Relaxed crystal structures

NO3Br (P21/m), relaxed in r2SCAN+D4:
{"group": "P2_1/m", "cell": {"a": 6.47, "b": 6.112, "c": 4.991, "beta": 116.62}, "sites": [["Br", "2e", 0.3103, 0.25, 0.6331], ["O", "2e", 0.5796, 0.25, 0.5963], ["N", "2e", 0.7886, 0.25, 0.8821], ["O", "2e", 0.7685, 0.25, 0.1075], ["O", "2e", -0.0434, 0.25, 0.838]]}

(NF4)(BrF4) (I-4), relaxed in r2SCAN+D4:
{"group": "I-4", "cell": {"a": 6.524, "c": 7.76}, "sites": [["Br", "2a", 0, 0, 0], ["N", "2b", 0, 0, 0.5], ["F", "8g", 0.2888, 0.0411, -0.0022], ["F", "8g", 0.157, 0.0491, 0.5974]]}

(NF4)(BrF4) (Cm), relaxed in r2SCAN+D4:
{"group": "Cm", "cell": {"a": 7.053, "b": 6.505, "c": 6.487, "beta": 74.89}, "sites": [["Br", "2a", 0, 0, 0], ["F", "2a", -0.2304, 0, 0.1739], ["F", "2a", 0.0838, 0, 0.2381], ["F", "2a", 0.8715, 0, -0.2038], ["F", "4b", -0.0235, 0.2742, 0.0156], ["N", "2a", 0.3993, 0, 0.4718], ["F", "2a", 0.5144, 0, 0.6141], ["F", "4b", 0.2759, 0.1646, 0.5454]]}

(N2O4)(Br2) (P-1), relaxed in r2SCAN+D4:
{"group": "P-1", "cell": {"a": 4.731, "b": 5.431, "c": 6.842, "alpha": 114.94, "beta": 77.99, "gamma": 85.78}, "sites": [["N", "2i", 0.0477, 0.0732, 0.9031], ["O", "2i", 0.2456, 0.1957, 0.9342], ["O", "2i", -0.0971, 0.0243, 0.7744], ["Br", "2i", 0.564, 0.5961, 0.3789]]}

CuNBr (P-3m1), relaxed in r2SCAN+D4:
{"group": "P-3m1", "cell": {"a": 3.836, "c": 10.097}, "sites": [["N", "2c", 0, 0, 0.0555], ["Cu", "2c", 0, 0, 0.2363], ["Br", "2d", "1/3", "2/3", 0.3393]]}

ZnNBr2 (P2/m), relaxed in r2SCAN+D4:
{"group": "P2/m", "cell": {"a": 10.353, "b": 3.82, "c": 6.474, "beta": 111.92}, "sites": [["N", "2m", 0.0525, 0, 0.9989], ["Zn", "2m", 0.3018, 0, 0.9503], ["Br", "2m", 0.2199, 0, 0.5773], ["Br", "2n", 0.3777, 0.5, 0.1892]]}

NO3Br (P21), relaxed in r2SCAN+D4:
{"group": "P2_1", "cell": {"a": 4.033, "b": 7.281, "c": 6.668, "beta": 117.98}, "sites": [["Br", "2a", 1.0256, 0.209, 0.0482], ["O", "2a", 0.8967, 0.0017, 0.1554], ["N", "2a", 0.1554, 0.9588, 0.4031], ["O", "2a", 0.4296, 0.0495, 0.4976], ["O", "2a", 0.0281, 0.8342, 0.4601]]}

(NF4)(BrF4) (Cm), relaxed in r2SCAN+D4:
{"group": "Cm", "cell": {"a": 6.491, "b": 6.743, "c": 8.095, "beta": 124.1}, "sites": [["Br", "2a", 0, 0, 0], ["F", "2a", 0.1067, 0, 0.8483], ["F", "2a", 0.3226, 0, 0.2017], ["F", "2a", 0.6993, 0, 0.7708], ["F", "4b", 0.0167, 0.2651, 0.9892], ["N", "2a", -0.0604, 0, 0.3903], ["F", "2a", 0.1879, 0, 0.5451], ["F", "4b", 0.8501, 0.1586, 0.4389]]}

(NF4)(BrF4) (P21/m), relaxed in r2SCAN+D4:
{"group": "P2_1/m", "cell": {"a": 5.509, "b": 5.552, "c": 9.949, "beta": 96.88}, "sites": [["Br", "2e", 0.1794, 0.25, 0.1183], ["F", "2e", 0.2093, 0.25, 0.2917], ["F", "4f", 0.4091, 0.4775, 0.136], ["F", "4f", 0.9487, 0.4783, 0.1336], ["N", "2e", 0.7595, 0.75, 0.3451], ["F", "2e", 1.0036, 0.75, 0.397], ["F", "4f", 0.6718, 0.9427, 0.4127]]}

(NF4)(BrF4) (Cmc21), relaxed in r2SCAN+D4:
{"group": "Cmc2_1", "cell": {"a": 6.332, "b": 7.119, "c": 12.745}, "sites": [["Br", "4a", 0, 0.0347, 0], ["F", "4a", 0, 0.845, 0.0836], ["F", "4a", 0, 0.1708, 0.1182], ["F", "4a", 0, 0.8626, 0.8977], ["F", "8b", 0.2816, 0.0145, 0.0073], ["N", "4a", 0, 0.5558, 0.2348], ["F", "4a", 0, 0.6881, 0.3162], ["F", "8b", 0.1686, 0.445, 0.2622]]}
